Relaxed structures: F-43m InP(100) on Cmc21 Al4CO4(010)

6 cells of InP(100) on 2 of Al4CO4(010), with [010] along [100]; the film is strained by +2.8% and −2.6% in the plane and +0.0% along its normal. The learned potential PET-MAD placed the film on the substrate, for up to three pairs of terminations. DFT then relaxed up to 6 Å on each side of the interface, with the rest of the substrate held and the rest of the film rigid, and the same atoms of each slab alone.

The interface (80 Al, 20 C, 48 In, 80 O and 48 P atoms), relaxed in r2SCAN+rVV10:
276
Lattice="5.7319 0 0 0 18.1464 0 0 0 60.48" pbc="T T F"
O 2.862 0.694 7.396
O 2.862 9.767 7.396
C 5.728 2.744 7.91
C 5.728 11.818 7.91
Al 1.529 1.727 8.175
Al 4.195 1.728 8.174
Al 1.529 10.8 8.175
Al 4.195 10.801 8.174
Al 2.863 8.577 8.851
Al 2.863 17.65 8.851
O 2.862 2.646 9.005
O 2.862 11.72 9.005
Al 0.001 4.031 9.217
Al 0.001 13.104 9.217
O 1.36 0.247 9.277
O 4.367 0.248 9.276
O 1.36 9.32 9.277
O 4.367 9.321 9.276
O 2.864 7.087 9.827
O 2.864 16.16 9.827
O 1.375 4.737 10.118
O 4.356 4.735 10.119
O 1.375 13.81 10.118
O 4.356 13.808 10.119
Al 5.729 9.025 10.286
Al 5.729 18.098 10.286
Al 2.865 3.7 10.394
Al 2.865 12.773 10.394
Al 1.549 6.362 10.902
Al 4.18 6.361 10.902
Al 1.549 15.436 10.902
Al 4.18 15.434 10.902
O 5.731 1.394 11.336
C 5.729 7.387 11.302
O 5.731 10.467 11.336
C 5.729 16.46 11.302
O 2.864 5.92 12.109
O 2.864 14.994 12.109
C 2.865 2.945 12.189
C 2.865 12.019 12.189
Al 1.32 1.898 12.481
Al 4.411 1.9 12.482
Al 1.32 10.971 12.481
Al 4.411 10.973 12.482
Al 0 8.337 13.002
Al 0 17.41 13.002
O 1.462 0.299 13.305
O 4.27 0.299 13.305
Al 2.866 4.527 13.347
O 1.462 9.372 13.305
O 4.27 9.372 13.305
Al 2.866 13.601 13.347
O 0 2.708 13.369
O 0 11.781 13.369
O 1.462 4.835 14.426
O 4.27 4.835 14.426
O 0 7.245 14.362
Al 2.866 9.064 14.384
O 1.462 13.909 14.426
O 4.27 13.909 14.426
O 0 16.318 14.362
Al 2.866 18.137 14.384
Al 0 3.8 14.729
Al 0 12.874 14.729
Al 1.311 6.432 15.267
Al 4.421 6.432 15.267
Al 1.311 15.505 15.267
Al 4.421 15.505 15.267
O 2.866 1.405 15.514
C 2.866 7.48 15.522
O 2.866 10.479 15.514
C 2.866 16.553 15.522
C 0 2.943 16.459
O 0 5.942 16.467
C 0 12.017 16.459
O 0 15.015 16.467
Al 1.555 1.895 16.714
Al 4.177 1.895 16.714
Al 1.555 10.968 16.714
Al 4.177 10.968 16.714
Al 2.866 8.337 17.252
Al 2.866 17.41 17.252
O 1.404 0.299 17.555
O 4.327 0.299 17.555
O 2.866 2.708 17.619
Al 0 4.527 17.597
O 1.404 9.372 17.555
O 4.327 9.372 17.555
O 2.866 11.781 17.619
Al 0 13.601 17.597
O 2.866 7.245 18.612
Al 0 9.064 18.634
O 2.866 16.318 18.612
Al 0 18.137 18.634
O 1.404 4.835 18.676
O 4.327 4.835 18.676
O 1.404 13.909 18.676
O 4.327 13.909 18.676
Al 2.866 3.8 18.979
Al 2.866 12.874 18.979
Al 1.555 6.432 19.517
Al 4.177 6.432 19.517
Al 1.555 15.505 19.517
Al 4.177 15.505 19.517
O 0 1.405 19.764
C 0 7.48 19.772
O 0 10.479 19.764
C 0 16.553 19.772
C 2.866 2.943 20.709
O 2.866 5.942 20.717
C 2.866 12.017 20.709
O 2.866 15.015 20.717
Al 1.311 1.895 20.964
Al 4.421 1.895 20.964
Al 1.311 10.968 20.964
Al 4.421 10.968 20.964
Al 0 8.337 21.502
Al 0 17.41 21.502
O 1.462 0.299 21.805
O 4.27 0.299 21.805
Al 2.866 4.527 21.847
O 1.462 9.372 21.805
O 4.27 9.372 21.805
Al 2.866 13.601 21.847
O 0 2.708 21.869
O 0 11.781 21.869
O 1.462 4.835 22.926
O 4.27 4.835 22.926
O 0 7.245 22.862
Al 2.866 9.064 22.884
O 1.462 13.909 22.926
O 4.27 13.909 22.926
O 0 16.318 22.862
Al 2.866 18.137 22.884
Al 0.001 3.805 23.219
Al 5.728 12.865 23.244
Al 1.321 6.429 23.768
Al 4.431 6.418 23.783
Al 1.308 15.504 23.764
Al 4.415 15.511 23.759
O 2.861 1.415 23.975
C 2.877 7.481 24.029
C 2.86 16.558 23.999
O 2.853 10.464 24.071
C 0.006 2.944 24.928
O 0.029 5.935 24.995
C 5.705 12.021 24.999
O 5.723 15.041 24.968
Al 1.559 1.93 25.168
Al 4.172 1.928 25.155
Al 1.537 10.972 25.272
Al 4.148 10.978 25.289
Al 2.8 17.447 25.703
Al 2.88 8.28 25.79
O 1.309 0.319 25.959
O 4.295 0.318 25.992
O 2.875 2.758 26.029
Al 0.083 4.471 26.122
O 1.406 9.335 26.089
O 4.343 9.345 26.105
Al 5.652 13.64 26.12
O 2.829 11.789 26.197
Al 0.016 8.683 26.954
O 2.643 16.361 27.026
Al 5.675 17.989 26.978
O 2.951 7.105 27.076
O 4.199 14.028 27.097
O 4.422 4.675 27.209
O 1.269 13.963 27.236
O 1.478 4.654 27.254
Al 2.785 12.973 27.528
Al 2.976 3.631 27.569
Al 4.262 6.287 28.019
Al 3.959 15.586 27.98
Al 1.681 6.264 28.068
Al 1.366 15.609 28.066
C 0.11 7.321 28.238
C 5.503 16.677 28.347
P 2.933 1.539 28.84
O 3.004 5.674 29.147
O 2.68 15.203 29.152
P 2.825 11.914 29.553
In 0.413 8.639 30.126
In 4.648 17.743 30.212
P 2.967 8.626 30.513
In 5.04 11.18 30.589
In 1.919 2.256 30.927
In 2.429 13.991 30.936
In 3.541 6.24 31.222
P 3.354 16.133 32.034
P 0.213 0.84 32.09
P 0.115 6.879 32.088
P 0.332 13.059 32.102
P 3.331 9.954 32.214
P 3.032 3.995 32.293
In 4.565 2.417 33.642
In 1.683 11.432 33.572
In 4.622 14.502 33.631
In 1.746 17.441 33.58
In 1.549 5.509 33.711
In 4.621 8.413 33.703
P 3.127 0.885 35.117
P 0.261 3.91 35.117
P 3.127 6.934 35.117
P 0.261 9.959 35.117
P 3.127 12.983 35.117
P 0.261 16.007 35.117
In 1.694 2.398 36.589
In 4.56 5.422 36.589
In 1.694 8.446 36.589
In 4.56 11.471 36.589
In 1.694 14.495 36.589
In 4.56 17.52 36.589
P 0.261 0.885 38.06
P 3.127 3.91 38.06
P 0.261 6.934 38.06
P 3.127 9.959 38.06
P 0.261 12.983 38.06
P 3.127 16.007 38.06
In 4.56 2.398 39.532
In 1.694 5.422 39.532
In 4.56 8.446 39.532
In 1.694 11.471 39.532
In 4.56 14.495 39.532
In 1.694 17.52 39.532
P 3.127 0.885 41.003
P 0.261 3.91 41.003
P 3.127 6.934 41.003
P 0.261 9.959 41.003
P 3.127 12.983 41.003
P 0.261 16.007 41.003
In 1.694 2.398 42.474
In 4.56 5.422 42.474
In 1.694 8.446 42.474
In 4.56 11.471 42.474
In 1.694 14.495 42.474
In 4.56 17.52 42.474
P 0.261 0.885 43.946
P 3.127 3.91 43.946
P 0.261 6.934 43.946
P 3.127 9.959 43.946
P 0.261 12.983 43.946
P 3.127 16.007 43.946
In 4.56 2.398 45.417
In 1.694 5.422 45.417
In 4.56 8.446 45.417
In 1.694 11.471 45.417
In 4.56 14.495 45.417
In 1.694 17.52 45.417
P 3.127 0.885 46.889
P 0.261 3.91 46.889
P 3.127 6.934 46.889
P 0.261 9.959 46.889
P 3.127 12.983 46.889
P 0.261 16.007 46.889
In 1.703 2.372 48.354
In 4.549 5.447 48.357
In 1.703 8.421 48.354
In 4.549 11.496 48.357
In 1.703 14.47 48.354
In 4.549 17.544 48.357
P 3.124 3.909 49.825
P 3.124 9.957 49.825
P 3.124 16.006 49.825
P 0.256 0.892 49.875
P 0.256 6.941 49.875
P 0.256 12.989 49.875
In 1.361 5.084 51.247
In 1.361 11.133 51.247
In 1.361 17.182 51.247
In 4.891 2.743 51.261
In 4.891 8.791 51.261
In 4.891 14.84 51.261
P 0.251 3.934 53.081
P 0.251 9.983 53.081
P 0.251 16.032 53.081

The strained slab of F-43m InP(100) alone (48 In and 48 P atoms), relaxed in r2SCAN+rVV10:
96
Lattice="5.7319 0 0 0 18.1464 0 0 0 38.4" pbc="T T F"
P 3.299 1.031 7.134
P 3.082 12.432 7.225
P 3.217 8.567 8.447
In 0.77 9.262 8.677
In 4.779 11.535 8.78
In 1.992 2.03 8.907
In 2.306 13.922 8.96
In 4.24 17.868 8.952
In 3.849 6.268 9.457
P 3.025 3.993 10.276
P 0.34 7.062 10.311
P 3.339 9.861 10.28
P 3.187 15.962 10.287
P 0.28 0.883 10.405
P 0.372 13.047 10.389
In 4.54 2.468 11.806
In 1.715 11.391 11.771
In 4.614 14.485 11.846
In 1.724 17.456 11.832
In 1.608 5.46 11.854
In 4.627 8.412 11.911
P 3.149 0.867 13.315
P 0.283 3.891 13.315
P 3.149 6.915 13.315
P 0.283 9.94 13.315
P 3.149 12.964 13.315
P 0.283 15.989 13.315
In 1.716 2.379 14.786
In 4.582 5.403 14.786
In 1.716 8.428 14.786
In 4.582 11.452 14.786
In 1.716 14.476 14.786
In 4.582 17.501 14.786
P 0.283 0.867 16.258
P 3.149 3.891 16.258
P 0.283 6.915 16.258
P 3.149 9.94 16.258
P 0.283 12.964 16.258
P 3.149 15.989 16.258
In 4.582 2.379 17.729
In 1.716 5.403 17.729
In 4.582 8.428 17.729
In 1.716 11.452 17.729
In 4.582 14.476 17.729
In 1.716 17.501 17.729
P 3.149 0.867 19.201
P 0.283 3.891 19.201
P 3.149 6.915 19.201
P 0.283 9.94 19.201
P 3.149 12.964 19.201
P 0.283 15.989 19.201
In 1.716 2.379 20.672
In 4.582 5.403 20.672
In 1.716 8.428 20.672
In 4.582 11.452 20.672
In 1.716 14.476 20.672
In 4.582 17.501 20.672
P 0.283 0.867 22.143
P 3.149 3.891 22.143
P 0.283 6.915 22.143
P 3.149 9.94 22.143
P 0.283 12.964 22.143
P 3.149 15.989 22.143
In 4.582 2.379 23.615
In 1.716 5.403 23.615
In 4.582 8.428 23.615
In 1.716 11.452 23.615
In 4.582 14.476 23.615
In 1.716 17.501 23.615
P 3.149 0.867 25.086
P 0.283 3.891 25.086
P 3.149 6.915 25.086
P 0.283 9.94 25.086
P 3.149 12.964 25.086
P 0.283 15.989 25.086
In 1.726 2.353 26.551
In 4.572 5.428 26.554
In 1.726 8.402 26.551
In 4.572 11.477 26.554
In 1.726 14.451 26.551
In 4.572 17.526 26.554
P 3.147 3.89 28.022
P 3.147 9.939 28.022
P 3.147 15.988 28.022
P 0.279 0.873 28.072
P 0.279 6.922 28.072
P 0.279 12.971 28.072
In 1.383 5.066 29.445
In 1.383 11.114 29.445
In 1.383 17.163 29.445
In 4.913 2.724 29.459
In 4.913 8.773 29.459
In 4.913 14.822 29.459
P 0.273 3.916 31.278
P 0.273 9.964 31.278
P 0.273 16.013 31.278

The interface (80 Al, 20 C, 48 In, 80 O and 48 P atoms), relaxed in r2SCAN+rVV10:
276
Lattice="5.7319 0 0 0 18.1464 0 0 0 57.6" pbc="T T F"
O 2.862 0.694 6.559
O 2.862 9.767 6.559
C 5.728 2.744 7.073
C 5.728 11.818 7.073
Al 1.529 1.727 7.338
Al 4.195 1.728 7.338
Al 1.529 10.8 7.338
Al 4.195 10.801 7.338
Al 2.863 8.577 8.014
Al 2.863 17.65 8.014
O 2.862 2.646 8.168
O 2.862 11.72 8.168
O 1.36 0.247 8.44
O 4.367 0.248 8.44
Al 0.001 4.031 8.38
O 1.36 9.32 8.44
O 4.367 9.321 8.44
Al 0.001 13.104 8.38
O 2.864 7.087 8.99
O 2.864 16.16 8.99
O 1.375 4.737 9.281
O 4.356 4.735 9.282
O 1.375 13.81 9.281
O 4.356 13.808 9.282
Al 5.729 9.025 9.449
Al 5.729 18.098 9.449
Al 2.865 3.7 9.557
Al 2.865 12.773 9.557
Al 1.549 6.362 10.065
Al 4.18 6.361 10.065
Al 1.549 15.436 10.065
Al 4.18 15.434 10.065
O 5.731 1.394 10.5
C 5.729 7.387 10.465
O 5.731 10.467 10.5
C 5.729 16.46 10.465
O 2.864 5.92 11.273
O 2.864 14.994 11.273
C 2.865 2.945 11.352
C 2.865 12.019 11.352
Al 1.32 1.898 11.644
Al 4.411 1.9 11.645
Al 1.32 10.971 11.644
Al 4.411 10.973 11.645
Al 0 8.337 12.165
Al 0 17.41 12.165
O 1.462 0.299 12.468
O 4.27 0.299 12.468
O 0 2.708 12.532
Al 2.866 4.527 12.51
O 1.462 9.372 12.468
O 4.27 9.372 12.468
O 0 11.781 12.532
Al 2.866 13.601 12.51
O 0 7.245 13.525
Al 2.866 9.064 13.547
O 0 16.318 13.525
Al 2.866 18.137 13.547
O 1.462 4.835 13.589
O 4.27 4.835 13.589
O 1.462 13.909 13.589
O 4.27 13.909 13.589
Al 0 3.8 13.892
Al 0 12.874 13.892
Al 1.311 6.432 14.43
Al 4.421 6.432 14.43
Al 1.311 15.505 14.43
Al 4.421 15.505 14.43
O 2.866 1.405 14.677
C 2.866 7.48 14.685
O 2.866 10.479 14.677
C 2.866 16.553 14.685
C 0 2.943 15.622
O 0 5.942 15.63
C 0 12.017 15.622
O 0 15.015 15.63
Al 1.555 1.895 15.877
Al 4.177 1.895 15.877
Al 1.555 10.968 15.877
Al 4.177 10.968 15.877
Al 2.866 8.337 16.415
Al 2.866 17.41 16.415
O 1.404 0.299 16.718
O 4.327 0.299 16.718
O 1.404 9.372 16.718
O 4.327 9.372 16.718
O 2.866 2.708 16.782
Al 0 4.527 16.76
O 2.866 11.781 16.782
Al 0 13.601 16.76
O 1.404 4.835 17.839
O 4.327 4.835 17.839
O 2.866 7.245 17.775
Al 0 9.064 17.797
O 1.404 13.909 17.839
O 4.327 13.909 17.839
O 2.866 16.318 17.775
Al 0 18.137 17.797
Al 2.866 3.8 18.142
Al 2.866 12.874 18.142
Al 1.555 6.432 18.68
Al 4.177 6.432 18.68
Al 1.555 15.505 18.68
Al 4.177 15.505 18.68
O 0 1.405 18.927
C 0 7.48 18.935
O 0 10.479 18.927
C 0 16.553 18.935
C 2.866 2.943 19.872
O 2.866 5.942 19.88
C 2.866 12.017 19.872
O 2.866 15.015 19.88
Al 1.311 1.895 20.128
Al 4.421 1.895 20.128
Al 1.311 10.968 20.128
Al 4.421 10.968 20.128
Al 0 8.337 20.665
Al 0 17.41 20.665
O 1.462 0.299 20.968
O 4.27 0.299 20.968
O 0 2.708 21.032
Al 2.866 4.527 21.01
O 1.462 9.372 20.968
O 4.27 9.372 20.968
O 0 11.781 21.032
Al 2.866 13.601 21.01
O 0 7.245 22.025
Al 2.866 9.064 22.047
O 0 16.318 22.025
Al 2.866 18.137 22.047
O 1.462 4.835 22.089
O 4.27 4.835 22.089
O 1.462 13.909 22.089
O 4.27 13.909 22.089
Al 0.002 3.788 22.379
Al 0.008 12.848 22.403
Al 1.303 6.43 22.934
Al 4.402 6.44 22.9
Al 1.308 15.501 22.929
Al 4.408 15.502 22.903
O 2.888 1.403 23.235
C 2.858 7.485 23.188
C 2.864 16.546 23.215
O 2.922 10.461 23.306
C 0.011 2.813 24.057
O 5.684 5.904 24.056
C 0.064 11.976 24.133
O 5.696 15.052 24.102
Al 4.195 1.816 24.45
Al 1.585 1.828 24.451
Al 1.623 10.942 24.542
Al 4.254 10.923 24.511
Al 2.933 8.296 24.956
Al 2.957 17.272 25.016
Al 5.699 4.435 25.074
O 1.476 0.184 25.219
O 4.431 0.18 25.194
Al 0.107 13.611 25.178
O 1.45 9.301 25.292
O 4.415 9.305 25.302
O 2.891 2.499 25.546
O 2.971 11.705 25.559
O 1.461 4.761 25.863
O 1.642 14.029 25.896
Al 0.086 17.607 25.987
O 4.404 4.665 26.202
O 2.922 7.15 26.268
Al 0.066 8.852 26.38
O 4.65 13.845 26.438
O 3.129 16.299 26.473
Al 2.848 3.951 26.578
Al 3.029 13.164 26.575
Al 1.537 6.239 26.899
Al 1.739 15.362 27.131
Al 4.145 6.177 27.203
C 5.723 7.212 27.375
C 0.226 16.433 27.412
Al 4.32 15.388 27.605
O 2.692 5.248 27.885
O 2.871 14.281 28.028
In 0.421 10.972 28.223
In 0.34 17.773 29.23
In 0.386 6.634 29.553
P 1.796 1.548 29.826
P 4.704 4.641 30.017
P 0.894 12.763 30.129
P 4.206 16.377 30.1
P 2.238 8.057 30.273
P 5.106 11.159 30.501
In 0.354 3.035 31.461
In 3.041 0.048 31.563
In 3.249 6.06 31.61
In 2.99 12.16 31.564
In 0.073 15.065 31.589
In 0.476 9.114 31.797
P 4.602 1.515 33.009
P 1.652 16.563 33.021
P 1.755 4.535 33.055
P 4.649 7.604 33.12
P 4.487 13.56 33.106
P 1.824 10.661 33.21
In 0.299 0.003 34.561
In 3.165 3.028 34.561
In 0.299 6.052 34.561
In 3.165 9.076 34.561
In 0.299 12.101 34.561
In 3.165 15.125 34.561
P 1.732 1.516 36.032
P 4.598 4.54 36.032
P 1.732 7.564 36.032
P 4.598 10.589 36.032
P 1.732 13.613 36.032
P 4.598 16.637 36.032
In 3.165 0.003 37.504
In 0.299 3.028 37.504
In 3.165 6.052 37.504
In 0.299 9.076 37.504
In 3.165 12.101 37.504
In 0.299 15.125 37.504
P 4.598 1.516 38.975
P 1.732 4.54 38.975
P 4.598 7.564 38.975
P 1.732 10.589 38.975
P 4.598 13.613 38.975
P 1.732 16.637 38.975
In 0.299 0.003 40.447
In 3.165 3.028 40.447
In 0.299 6.052 40.447
In 3.165 9.076 40.447
In 0.299 12.101 40.447
In 3.165 15.125 40.447
P 1.732 1.516 41.918
P 4.598 4.54 41.918
P 1.732 7.564 41.918
P 4.598 10.589 41.918
P 1.732 13.613 41.918
P 4.598 16.637 41.918
In 3.165 0.003 43.389
In 0.299 3.028 43.389
In 3.165 6.052 43.389
In 0.299 9.076 43.389
In 3.165 12.101 43.389
In 0.299 15.125 43.389
P 4.598 1.516 44.861
P 1.732 4.54 44.861
P 4.598 7.564 44.861
P 1.732 10.589 44.861
P 4.598 13.613 44.861
P 1.732 16.637 44.861
In 0.299 0.003 46.332
In 3.165 3.028 46.332
In 0.299 6.052 46.332
In 3.165 9.076 46.332
In 0.299 12.101 46.332
In 3.165 15.125 46.332
P 1.746 1.512 47.797
P 4.583 4.545 47.794
P 1.746 7.561 47.797
P 4.583 10.594 47.794
P 1.746 13.61 47.797
P 4.583 16.643 47.794
In 3.167 0.003 49.311
In 0.297 3.03 49.255
In 3.167 6.052 49.311
In 0.297 9.079 49.255
In 3.167 12.101 49.311
In 0.297 15.127 49.255
P 4.832 1.32 50.835
P 1.507 4.735 50.832
P 4.832 7.369 50.835
P 1.507 10.784 50.832
P 4.832 13.417 50.835
P 1.507 16.832 50.832
In 3.16 3.019 51.045
In 3.16 9.068 51.045
In 3.16 15.117 51.045

The strained slab of F-43m InP(100) alone (48 In and 48 P atoms), relaxed in r2SCAN+rVV10:
96
Lattice="5.7319 0 0 0 18.1464 0 0 0 34.56" pbc="T T F"
In 0.298 0.003 6.62
In 0.298 6.052 6.618
In 0.3 12.1 6.62
P 1.956 1.706 6.879
P 4.371 4.35 6.877
P 1.955 7.754 6.876
P 4.374 10.397 6.877
P 1.958 13.802 6.878
P 4.373 16.447 6.879
In 0.296 3.028 8.412
In 0.298 9.075 8.413
In 0.299 15.124 8.412
In 3.163 0.002 8.467
In 3.163 6.051 8.466
In 3.165 12.099 8.467
P 4.61 1.519 9.927
P 1.72 4.531 9.927
P 4.609 7.568 9.927
P 1.72 10.58 9.927
P 4.61 13.617 9.927
P 1.72 16.629 9.927
In 0.299 0 11.397
In 3.165 3.024 11.397
In 0.299 6.049 11.397
In 3.165 9.073 11.397
In 0.299 12.098 11.397
In 3.165 15.122 11.397
P 1.732 1.512 12.868
P 4.598 4.537 12.868
P 1.732 7.561 12.868
P 4.598 10.585 12.868
P 1.732 13.61 12.868
P 4.598 16.634 12.868
In 3.165 0 14.34
In 0.299 3.024 14.34
In 3.165 6.049 14.34
In 0.299 9.073 14.34
In 3.165 12.098 14.34
In 0.299 15.122 14.34
P 4.598 1.512 15.811
P 1.732 4.537 15.811
P 4.598 7.561 15.811
P 1.732 10.585 15.811
P 4.598 13.61 15.811
P 1.732 16.634 15.811
In 0.299 0 17.282
In 3.165 3.024 17.282
In 0.299 6.049 17.282
In 3.165 9.073 17.282
In 0.299 12.098 17.282
In 3.165 15.122 17.282
P 1.732 1.512 18.754
P 4.598 4.537 18.754
P 1.732 7.561 18.754
P 4.598 10.585 18.754
P 1.732 13.61 18.754
P 4.598 16.634 18.754
In 3.165 0 20.225
In 0.299 3.024 20.225
In 3.165 6.049 20.225
In 0.299 9.073 20.225
In 3.165 12.098 20.225
In 0.299 15.122 20.225
P 4.598 1.512 21.696
P 1.732 4.537 21.696
P 4.598 7.561 21.696
P 1.732 10.585 21.696
P 4.598 13.61 21.696
P 1.732 16.634 21.696
In 0.299 0 23.168
In 3.165 3.024 23.168
In 0.299 6.049 23.168
In 3.165 9.073 23.168
In 0.299 12.098 23.168
In 3.165 15.122 23.168
P 1.745 1.509 24.633
P 4.582 4.542 24.63
P 1.745 7.558 24.633
P 4.582 10.591 24.63
P 1.745 13.607 24.633
P 4.582 16.64 24.63
In 3.166 0 26.146
In 0.296 3.026 26.091
In 3.166 6.049 26.146
In 0.296 9.075 26.091
In 3.166 12.098 26.146
In 0.296 15.124 26.091
P 4.831 1.316 27.671
P 1.506 4.732 27.668
P 4.831 7.365 27.671
P 1.506 10.78 27.668
P 4.831 13.414 27.671
P 1.506 16.829 27.668
In 3.159 3.016 27.881
In 3.159 9.065 27.881
In 3.159 15.113 27.881
